Relaxed structures: Fm-3m Rh(110) on P-43m Cu3VS4(110)

4 cells of Rh(110) on 1 of Cu3VS4(110), with [1-10] along [001]; the film is strained by −0.4% and −0.4% in the plane and +0.5% along its normal. The learned potential PET-MAD placed the film on the substrate, for up to three pairs of terminations. DFT then relaxed up to 6 Å on each side of the interface, with the rest of the substrate held and the rest of the film rigid, and the same atoms of each slab alone.

The interface (Cu18Rh36S24V6), relaxed in r2SCAN+rVV10:
84
Lattice="5.3421 0 0 0 7.5549 0 0 0 48" pbc="T T F"
S 3.956 0.12 7.312
Cu 2.902 1.986 7.674
Cu 0 0.023 9.123
S 1.426 5.793 9.084
V 2.669 7.538 9.118
S 1.362 1.861 9.206
S 3.94 7.523 10.924
Cu 2.695 1.869 11.05
Cu 2.628 5.657 11.012
S 3.943 3.78 11.128
S 1.397 1.975 12.927
Cu 0 3.777 12.927
V 2.671 3.777 12.927
S 1.397 5.58 12.927
S 3.945 3.777 14.729
Cu 2.671 1.889 14.815
Cu 2.671 5.666 14.815
S 3.945 0 14.902
Cu 0 0 16.704
V 2.671 0 16.704
S 1.397 1.802 16.704
S 1.397 5.753 16.704
S 3.945 0 18.506
Cu 2.671 1.889 18.593
Cu 2.671 5.666 18.593
S 3.945 3.777 18.68
S 1.397 1.975 20.482
Cu 0 3.777 20.482
V 2.671 3.777 20.482
S 1.397 5.58 20.482
S 3.945 3.777 22.284
Cu 2.671 1.889 22.37
Cu 2.671 5.666 22.37
S 3.945 0 22.457
S 1.382 1.793 24.234
S 1.382 5.761 24.235
V 2.67 -0.001 24.257
Cu 5.334 7.554 24.264
S 3.916 3.777 25.986
S 3.975 -0.001 26.112
Cu 2.703 1.87 26.061
Cu 2.703 5.684 26.062
Cu 0.128 3.775 27.568
V 2.704 3.776 27.889
S 1.489 1.89 28.032
S 1.488 5.661 28.033
Cu 4.087 7.552 28.723
S 4.216 3.774 29.422
Rh 0.111 1.86 29.967
Rh 2.751 1.878 29.961
Rh 0.111 5.689 29.968
Rh 2.75 5.672 29.962
Rh 1.453 7.552 31.404
Rh 4.125 7.552 31.393
Rh 1.444 3.775 31.454
Rh 4.102 3.775 31.572
Rh 2.785 1.867 32.746
Rh 2.785 5.683 32.746
Rh 0.125 1.872 32.755
Rh 0.125 5.677 32.755
Rh 1.456 3.775 34.102
Rh 1.455 7.552 34.093
Rh 4.126 7.552 34.098
Rh 4.128 3.775 34.158
Rh 0.122 1.886 35.459
Rh 2.793 1.886 35.459
Rh 0.122 5.663 35.459
Rh 2.793 5.663 35.459
Rh 1.458 3.775 36.755
Rh 4.129 3.775 36.755
Rh 1.458 7.552 36.755
Rh 4.129 7.552 36.755
Rh 0.123 1.887 38.129
Rh 2.795 1.887 38.129
Rh 0.123 5.664 38.129
Rh 2.795 5.664 38.129
Rh 1.459 3.774 39.491
Rh 4.13 3.774 39.491
Rh 1.459 7.552 39.491
Rh 4.13 7.552 39.491
Rh 0.127 1.883 40.703
Rh 2.798 1.883 40.703
Rh 0.127 5.661 40.703
Rh 2.798 5.661 40.703

The strained slab of Fm-3m Rh(110) alone (Rh36), relaxed in r2SCAN+rVV10:
36
Lattice="5.3421 0 0 0 7.5549 0 0 0 24" pbc="T T F"
Rh 0.135 1.886 6.745
Rh 2.806 1.886 6.745
Rh 0.135 5.663 6.745
Rh 2.806 5.663 6.745
Rh 1.47 3.775 7.968
Rh 4.141 3.775 7.968
Rh 1.47 7.552 7.968
Rh 4.141 7.552 7.968
Rh 0.134 1.886 9.32
Rh 2.805 1.886 9.32
Rh 0.134 5.664 9.32
Rh 2.805 5.664 9.32
Rh 1.469 3.775 10.68
Rh 4.141 3.775 10.68
Rh 1.469 7.553 10.68
Rh 4.141 7.553 10.68
Rh 0.134 1.886 12.011
Rh 2.805 1.886 12.011
Rh 0.134 5.664 12.011
Rh 2.805 5.664 12.011
Rh 1.47 3.775 13.308
Rh 4.141 3.775 13.308
Rh 1.47 7.552 13.308
Rh 4.141 7.552 13.308
Rh 0.135 1.887 14.681
Rh 2.806 1.887 14.681
Rh 0.135 5.665 14.681
Rh 2.806 5.665 14.681
Rh 1.471 3.775 16.044
Rh 4.142 3.775 16.044
Rh 1.471 7.552 16.044
Rh 4.142 7.552 16.044
Rh 0.139 1.884 17.255
Rh 2.81 1.884 17.255
Rh 0.139 5.661 17.255
Rh 2.81 5.661 17.255
